Relaxed crystal structures

TiGeTe6 (C2/m), relaxed in r2SCAN+rVV10:
{"group": "C2/m", "cell": {"a": 14.289, "b": 3.916, "c": 17.631, "beta": 104.96}, "sites": [["Ti", "4i", 0.2357, 0, 0.2598], ["Ge", "4i", 0.2203, 0, 0.4066], ["Te", "4i", 0.0893, 0, 0.1163], ["Te", "4i", 0.1281, 0, 0.6545], ["Te", "4i", 0.1831, 0, 0.8202], ["Te", "4i", 0.3456, 0, 0.9812], ["Te", "4i", 0.3746, 0, 0.5361], ["Te", "4i", 0.4149, 0, 0.7459]]}
